Relaxed surfaces of AuSbP2 (I-42d)

Miller indices refer to the conventional cell with roughly a = 5.7 Å, c = 11.5 Å. A slab's termination, or an adsorbate's site, needn't be the most stable one. Unless it was free, the lattice is the bulk crystal's, which may come from another functional.

A (100) slab (6 Au, 12 P and 6 Sb atoms), relaxed in RPBE:
24
Lattice="5.8606 0 0 0 11.7261 0 0 0 23.071" pbc="T T F"
P 1.978 11.033 7.597
P 3.563 0.702 7.68
Sb 5.811 6.22 8.455
Sb 3.074 8.678 8.477
Au 5.693 11.671 8.612
Au 3.296 2.732 9.067
P 1.394 1.468 9.928
P 4.451 4.617 9.959
P 1.502 7.359 10.116
P 4.49 10.082 10.119
Sb 0 3.115 11.535
Au 2.93 5.757 11.535
Au 0 8.683 11.535
Sb 2.93 11.646 11.535
P 4.359 7.359 12.955
P 1.371 10.082 12.952
P 4.466 1.468 13.143
P 1.409 4.617 13.112
Au 2.565 2.732 14.004
Au 0.168 11.671 14.459
Sb 0.049 6.22 14.615
Sb 2.787 8.678 14.594
P 2.298 0.702 15.391
P 3.883 11.033 15.474

A (100) slab with CO2H added as an adsorbate (12 Au, 1 C, 1 H, 2 O, 24 P and 12 Sb atoms), relaxed in RPBE with the first 28 atoms held:
52
Lattice="11.7213 0 0 0 11.7261 0 0 0 23.071" pbc="T T F"
P 1.978 11.033 6.347
P 7.838 11.033 6.347
P 3.563 0.702 6.43
P 9.424 0.702 6.43
Sb 5.811 6.22 7.205
Sb 11.672 6.22 7.205
Sb 3.074 8.678 7.227
Sb 8.935 8.678 7.227
Au 5.693 11.671 7.362
Au 11.554 11.671 7.362
Au 3.296 2.732 7.817
Au 9.156 2.732 7.817
P 1.394 1.468 8.678
P 7.255 1.468 8.678
P 4.451 4.617 8.709
P 10.312 4.617 8.709
P 1.502 7.359 8.866
P 7.362 7.359 8.866
P 4.49 10.082 8.869
P 10.351 10.082 8.869
Sb 0 3.115 10.285
Sb 5.861 3.115 10.285
Au 2.93 5.757 10.285
Au 8.791 5.757 10.285
Au 0 8.683 10.285
Au 5.861 8.683 10.285
Sb 2.93 11.646 10.285
Sb 8.791 11.646 10.285
P 4.509 7.201 11.646
P 10.232 7.288 11.619
P 7.25 10.075 11.681
P 7.347 4.542 11.801
P 1.3 4.757 11.769
P 1.527 10.044 11.792
P 10.084 1.115 12.232
P 4.13 1.134 12.416
Au 2.685 2.982 12.396
Au 8.318 2.683 12.902
Sb 8.656 8.521 13.208
Sb 6.167 6.24 13.331
Sb 3.008 8.503 13.288
Sb 11.594 6.097 13.351
P 10.246 11.091 13.549
Au 6.654 11.121 13.833
Au 0.987 11.385 13.902
P 3.373 0.217 14.239
P 8.638 0.701 14.346
P 4.576 10.149 14.575
H 1.017 2.279 14.876
C 0.64 0.625 15.767
O 0.709 1.985 15.756
O 0.371 0.006 16.762

A (100) slab with CO2H added as an adsorbate (12 Au, 1 C, 1 H, 2 O, 24 P and 12 Sb atoms), relaxed in RPBE with the first 28 atoms held:
52
Lattice="11.7213 0 0 0 11.7261 0 0 0 23.071" pbc="T T F"
P 1.978 11.033 6.347
P 7.838 11.033 6.347
P 3.563 0.702 6.43
P 9.424 0.702 6.43
Sb 5.811 6.22 7.205
Sb 11.672 6.22 7.205
Sb 3.074 8.678 7.227
Sb 8.935 8.678 7.227
Au 5.693 11.671 7.362
Au 11.554 11.671 7.362
Au 3.296 2.732 7.817
Au 9.156 2.732 7.817
P 1.394 1.468 8.678
P 7.255 1.468 8.678
P 4.451 4.617 8.709
P 10.312 4.617 8.709
P 1.502 7.359 8.866
P 7.362 7.359 8.866
P 4.49 10.082 8.869
P 10.351 10.082 8.869
Sb 0 3.115 10.285
Sb 5.861 3.115 10.285
Au 2.93 5.757 10.285
Au 8.791 5.757 10.285
Au 0 8.683 10.285
Au 5.861 8.683 10.285
Sb 2.93 11.646 10.285
Sb 8.791 11.646 10.285
P 10.242 7.26 11.668
P 4.355 7.411 11.722
P 7.33 10.052 11.741
P 1.324 10.2 11.711
P 4.398 1.527 11.791
P 7.261 4.653 11.846
P 10.247 1.487 11.904
P 1.465 4.536 11.862
Au 5.641 11.374 12.746
Au 8.45 2.857 12.86
Au 2.393 2.613 12.954
Au 0.186 0.156 13.215
Sb 11.627 5.97 13.339
Sb 8.58 8.415 13.305
Sb 2.779 8.821 13.348
Sb 6.079 6.421 13.374
P 2.293 0.635 14.395
P 3.965 10.887 14.428
P 8.614 1.367 14.787
P 10.26 0.289 15.04
C 2.052 1.076 16.238
O 1.202 1.87 16.577
H 3.468 11.577 16.622
O 2.868 0.458 17.125

A (100) slab with CO2H added as an adsorbate (12 Au, 1 C, 1 H, 2 O, 24 P and 12 Sb atoms), relaxed in RPBE with the first 28 atoms held:
52
Lattice="11.7213 0 0 0 11.7261 0 0 0 23.071" pbc="T T F"
P 1.978 11.033 6.347
P 7.838 11.033 6.347
P 3.563 0.702 6.43
P 9.424 0.702 6.43
Sb 5.811 6.22 7.205
Sb 11.672 6.22 7.205
Sb 3.074 8.678 7.227
Sb 8.935 8.678 7.227
Au 5.693 11.671 7.362
Au 11.554 11.671 7.362
Au 3.296 2.732 7.817
Au 9.156 2.732 7.817
P 1.394 1.468 8.678
P 7.255 1.468 8.678
P 4.451 4.617 8.709
P 10.312 4.617 8.709
P 1.502 7.359 8.866
P 7.362 7.359 8.866
P 4.49 10.082 8.869
P 10.351 10.082 8.869
Sb 0 3.115 10.285
Sb 5.861 3.115 10.285
Au 2.93 5.757 10.285
Au 8.791 5.757 10.285
Au 0 8.683 10.285
Au 5.861 8.683 10.285
Sb 2.93 11.646 10.285
Sb 8.791 11.646 10.285
P 4.37 7.284 11.642
P 1.482 9.999 11.659
P 10.291 1.543 11.833
P 7.27 4.585 11.813
P 10.288 7.364 11.759
P 7.209 10.136 11.793
P 1.558 4.611 11.933
P 2.539 1.142 12.745
Au 0.306 0.099 12.829
Au 8.394 2.737 12.818
Au 3.475 3.465 13.045
Sb 5.366 5.602 13.307
Sb 2.766 8.437 13.261
Au 6.364 0.044 13.386
Sb 0.335 6.371 13.396
Sb 8.86 8.869 13.387
P 3.802 0.034 14.146
P 10.095 11.061 14.121
P 4.993 1.884 14.234
P 8.51 0.756 14.323
H 4.052 3.742 15.816
C 5.169 2.213 16.12
O 4.515 3.322 16.57
O 5.816 1.504 16.85

A (100) slab (12 Au, 24 P and 12 Sb atoms), relaxed in RPBE with the first 28 atoms held:
48
Lattice="11.7213 0 0 0 11.7261 0 0 0 23.071" pbc="T T F"
P 1.978 11.033 6.347
P 7.838 11.033 6.347
P 3.563 0.702 6.43
P 9.424 0.702 6.43
Sb 5.811 6.22 7.205
Sb 11.672 6.22 7.205
Sb 3.074 8.678 7.227
Sb 8.935 8.678 7.227
Au 5.693 11.671 7.362
Au 11.554 11.671 7.362
Au 3.296 2.732 7.817
Au 9.156 2.732 7.817
P 1.394 1.468 8.678
P 7.255 1.468 8.678
P 4.451 4.617 8.709
P 10.312 4.617 8.709
P 1.502 7.359 8.866
P 7.362 7.359 8.866
P 4.49 10.082 8.869
P 10.351 10.082 8.869
Sb 0 3.115 10.285
Sb 5.861 3.115 10.285
Au 2.93 5.757 10.285
Au 8.791 5.757 10.285
Au 0 8.683 10.285
Au 5.861 8.683 10.285
Sb 2.93 11.646 10.285
Sb 8.791 11.646 10.285
P 4.487 7.194 11.642
P 10.224 7.324 11.647
P 1.525 9.965 11.693
P 7.24 10.104 11.674
P 7.318 4.57 11.801
P 1.331 4.728 11.765
P 10.037 1.109 12.314
Au 2.737 2.991 12.47
P 4.073 1.075 12.617
Au 8.268 2.695 12.885
Sb 8.76 8.74 13.223
Sb 6.033 6.153 13.334
Sb 11.71 6.185 13.329
Sb 2.956 8.463 13.281
P 10.13 11.139 13.737
Au 0.828 11.23 13.775
Au 6.468 11.201 13.757
P 3.08 0.118 14.297
P 8.44 0.745 14.374
P 4.454 10.162 14.59

A (100) slab with CO2H added as an adsorbate (12 Au, 1 C, 1 H, 2 O, 24 P and 12 Sb atoms), relaxed in RPBE with the first 28 atoms held:
52
Lattice="11.7213 0 0 0 11.7261 0 0 0 23.071" pbc="T T F"
P 1.978 11.033 6.347
P 7.838 11.033 6.347
P 3.563 0.702 6.43
P 9.424 0.702 6.43
Sb 5.811 6.22 7.205
Sb 11.672 6.22 7.205
Sb 3.074 8.678 7.227
Sb 8.935 8.678 7.227
Au 5.693 11.671 7.362
Au 11.554 11.671 7.362
Au 3.296 2.732 7.817
Au 9.156 2.732 7.817
P 1.394 1.468 8.678
P 7.255 1.468 8.678
P 4.451 4.617 8.709
P 10.312 4.617 8.709
P 1.502 7.359 8.866
P 7.362 7.359 8.866
P 4.49 10.082 8.869
P 10.351 10.082 8.869
Sb 0 3.115 10.285
Sb 5.861 3.115 10.285
Au 2.93 5.757 10.285
Au 8.791 5.757 10.285
Au 0 8.683 10.285
Au 5.861 8.683 10.285
Sb 2.93 11.646 10.285
Sb 8.791 11.646 10.285
P 4.413 7.282 11.657
P 10.202 7.387 11.701
P 1.437 10.031 11.661
P 7.21 10.111 11.711
P 7.328 4.54 11.795
P 10.359 1.46 11.865
P 1.382 4.572 11.874
Au 3.609 3.596 12.365
P 3.978 1.215 12.627
Au 8.41 2.647 12.764
Au 0.269 11.702 13.071
Sb 2.716 8.417 13.224
Sb 5.411 5.51 13.266
Sb 0.085 6.243 13.311
Sb 8.717 8.785 13.359
Au 6.05 11.534 13.372
P 2.507 0.557 14.091
P 8.189 0.618 14.162
P 9.847 11.022 14.154
P 3.957 10.635 14.338
O 4.125 10.271 16.043
O 1.944 9.647 16.411
C 3.069 9.864 16.803
H 3.406 9.753 17.852

A (100) slab with CO2H added as an adsorbate (12 Au, 1 C, 1 H, 2 O, 24 P and 12 Sb atoms), relaxed in RPBE with the first 28 atoms held:
52
Lattice="11.7213 0 0 0 11.7261 0 0 0 23.071" pbc="T T F"
P 1.978 11.033 6.347
P 7.838 11.033 6.347
P 3.563 0.702 6.43
P 9.424 0.702 6.43
Sb 5.811 6.22 7.205
Sb 11.672 6.22 7.205
Sb 3.074 8.678 7.227
Sb 8.935 8.678 7.227
Au 5.693 11.671 7.362
Au 11.554 11.671 7.362
Au 3.296 2.732 7.817
Au 9.156 2.732 7.817
P 1.394 1.468 8.678
P 7.255 1.468 8.678
P 4.451 4.617 8.709
P 10.312 4.617 8.709
P 1.502 7.359 8.866
P 7.362 7.359 8.866
P 4.49 10.082 8.869
P 10.351 10.082 8.869
Sb 0 3.115 10.285
Sb 5.861 3.115 10.285
Au 2.93 5.757 10.285
Au 8.791 5.757 10.285
Au 0 8.683 10.285
Au 5.861 8.683 10.285
Sb 2.93 11.646 10.285
Sb 8.791 11.646 10.285
P 4.389 7.31 11.614
P 1.313 10.21 11.647
P 10.147 7.377 11.682
P 7.284 4.634 11.808
P 1.322 4.667 11.817
P 7.182 10.19 11.755
P 10.338 1.53 11.885
Au 2.562 2.971 12.907
Au 9.196 3.6 12.902
Au 5.66 11.577 12.997
Sb 2.64 8.508 13.136
Au 0.539 0.318 13.186
Sb 11.187 5.68 13.339
Sb 6.079 6.347 13.295
Sb 8.456 8.485 13.284
P 4.035 1.43 13.959
P 4.055 10.218 14.372
P 2.548 11.72 14.798
P 9.812 2.695 15.047
P 11.068 1.163 15.209
O 4.847 2.192 15.29
C 4.192 2.984 16.191
O 3.014 3.26 16.184
H 4.925 3.342 16.94

A (100) slab (12 Au, 24 P and 12 Sb atoms), relaxed in RPBE with the first 28 atoms held:
48
Lattice="11.7213 0 0 0 11.7261 0 0 0 23.071" pbc="T T F"
P 1.978 11.033 6.347
P 7.838 11.033 6.347
P 3.563 0.702 6.43
P 9.424 0.702 6.43
Sb 5.811 6.22 7.205
Sb 11.672 6.22 7.205
Sb 3.074 8.678 7.227
Sb 8.935 8.678 7.227
Au 5.693 11.671 7.362
Au 11.554 11.671 7.362
Au 3.296 2.732 7.817
Au 9.156 2.732 7.817
P 1.394 1.468 8.678
P 7.255 1.468 8.678
P 4.451 4.617 8.709
P 10.312 4.617 8.709
P 1.502 7.359 8.866
P 7.362 7.359 8.866
P 4.49 10.082 8.869
P 10.351 10.082 8.869
Sb 0 3.115 10.285
Sb 5.861 3.115 10.285
Au 2.93 5.757 10.285
Au 8.791 5.757 10.285
Au 0 8.683 10.285
Au 5.861 8.683 10.285
Sb 2.93 11.646 10.285
Sb 8.791 11.646 10.285
P 1.437 10.05 11.628
P 4.432 7.277 11.67
P 10.213 7.387 11.712
P 7.2 10.104 11.728
P 7.332 4.556 11.793
P 10.356 1.474 11.86
P 1.365 4.593 11.871
Au 3.6 3.705 12.451
Au 8.421 2.677 12.754
P 3.999 1.339 12.975
Au 0.252 11.672 13.029
Sb 2.808 8.564 13.227
Sb 5.487 5.555 13.3
Sb 0.056 6.232 13.326
Au 6.025 11.557 13.33
Sb 8.722 8.789 13.368
P 8.196 0.658 14.136
P 2.475 0.5 14.212
P 9.836 11.04 14.16
P 4.001 10.645 14.377

A (100) slab with CO2H added as an adsorbate (12 Au, 1 C, 1 H, 2 O, 24 P and 12 Sb atoms), relaxed in RPBE with the first 28 atoms held:
52
Lattice="11.7213 0 0 0 11.7261 0 0 0 23.071" pbc="T T F"
P 1.978 11.033 6.347
P 7.838 11.033 6.347
P 3.563 0.702 6.43
P 9.424 0.702 6.43
Sb 5.811 6.22 7.205
Sb 11.672 6.22 7.205
Sb 3.074 8.678 7.227
Sb 8.935 8.678 7.227
Au 5.693 11.671 7.362
Au 11.554 11.671 7.362
Au 3.296 2.732 7.817
Au 9.156 2.732 7.817
P 1.394 1.468 8.678
P 7.255 1.468 8.678
P 4.451 4.617 8.709
P 10.312 4.617 8.709
P 1.502 7.359 8.866
P 7.362 7.359 8.866
P 4.49 10.082 8.869
P 10.351 10.082 8.869
Sb 0 3.115 10.285
Sb 5.861 3.115 10.285
Au 2.93 5.757 10.285
Au 8.791 5.757 10.285
Au 0 8.683 10.285
Au 5.861 8.683 10.285
Sb 2.93 11.646 10.285
Sb 8.791 11.646 10.285
P 1.493 10.03 11.61
P 4.437 7.264 11.663
P 10.231 7.392 11.719
P 10.321 1.477 11.757
P 7.412 4.447 11.787
P 7.255 10.071 11.79
P 1.347 4.647 11.876
Au 3.566 3.96 12.658
P 3.325 1.548 12.855
Au 8.347 2.515 12.907
Au 0.096 11.45 12.932
Sb 2.799 8.482 13.216
Sb 5.612 5.581 13.306
Sb 0.252 6.428 13.338
Sb 8.761 8.719 13.388
Au 6.362 11.405 13.636
P 4.106 0.019 14.16
P 2.026 0.642 14.35
P 9.844 10.993 14.291
P 8.267 0.791 14.614
C 10.278 10.363 16.044
O 10.947 9.362 16.199
H 9.261 0.105 16.71
O 9.829 11.107 17.078

A (100) slab (12 Au, 24 P and 12 Sb atoms), relaxed in RPBE with the first 28 atoms held:
48
Lattice="11.7213 0 0 0 11.7261 0 0 0 23.071" pbc="T T F"
P 1.978 11.033 6.347
P 7.838 11.033 6.347
P 3.563 0.702 6.43
P 9.424 0.702 6.43
Sb 5.811 6.22 7.205
Sb 11.672 6.22 7.205
Sb 3.074 8.678 7.227
Sb 8.935 8.678 7.227
Au 5.693 11.671 7.362
Au 11.554 11.671 7.362
Au 3.296 2.732 7.817
Au 9.156 2.732 7.817
P 1.394 1.468 8.678
P 7.255 1.468 8.678
P 4.451 4.617 8.709
P 10.312 4.617 8.709
P 1.502 7.359 8.866
P 7.362 7.359 8.866
P 4.49 10.082 8.869
P 10.351 10.082 8.869
Sb 0 3.115 10.285
Sb 5.861 3.115 10.285
Au 2.93 5.757 10.285
Au 8.791 5.757 10.285
Au 0 8.683 10.285
Au 5.861 8.683 10.285
Sb 2.93 11.646 10.285
Sb 8.791 11.646 10.285
P 1.514 10.002 11.619
P 4.437 7.257 11.665
P 10.209 7.418 11.715
P 7.345 4.536 11.788
P 7.245 10.088 11.754
P 10.368 1.401 11.85
P 1.334 4.659 11.864
Au 8.506 2.688 12.738
Au 3.539 4.019 12.714
P 3.342 1.609 12.84
Au 0.195 11.425 13.037
Sb 2.804 8.45 13.223
Sb 0.231 6.436 13.318
Sb 5.586 5.636 13.358
Sb 8.783 8.805 13.388
Au 6.425 11.486 13.583
P 4.205 0.162 14.186
P 2.105 0.69 14.388
P 8.448 0.801 14.355
P 9.922 11.01 14.37
